Relaxed crystal structures

TbB2 (P6/mmm), relaxed in r2SCAN:
{"group": "P6/mmm", "cell": {"a": 3.302, "c": 3.904}, "sites": [["Tb", "1a", 0, 0, 0], ["B", "2d", "1/3", "2/3", 0.5]]}

La2Al17 (R-3m), relaxed in r2SCAN:
{"group": "R-3m", "cell": {"a": 9.427, "c": 13.605}, "sites": [["La", "6c", 0, 0, 0.3401], ["Al", "6c", 0, 0, 0.0976], ["Al", "9d", 0.5, 0, 0.5], ["Al", "18f", 0.2919, 0, 0], ["Al", "18h", 0.1656, 0.8344, 0.4864]]}
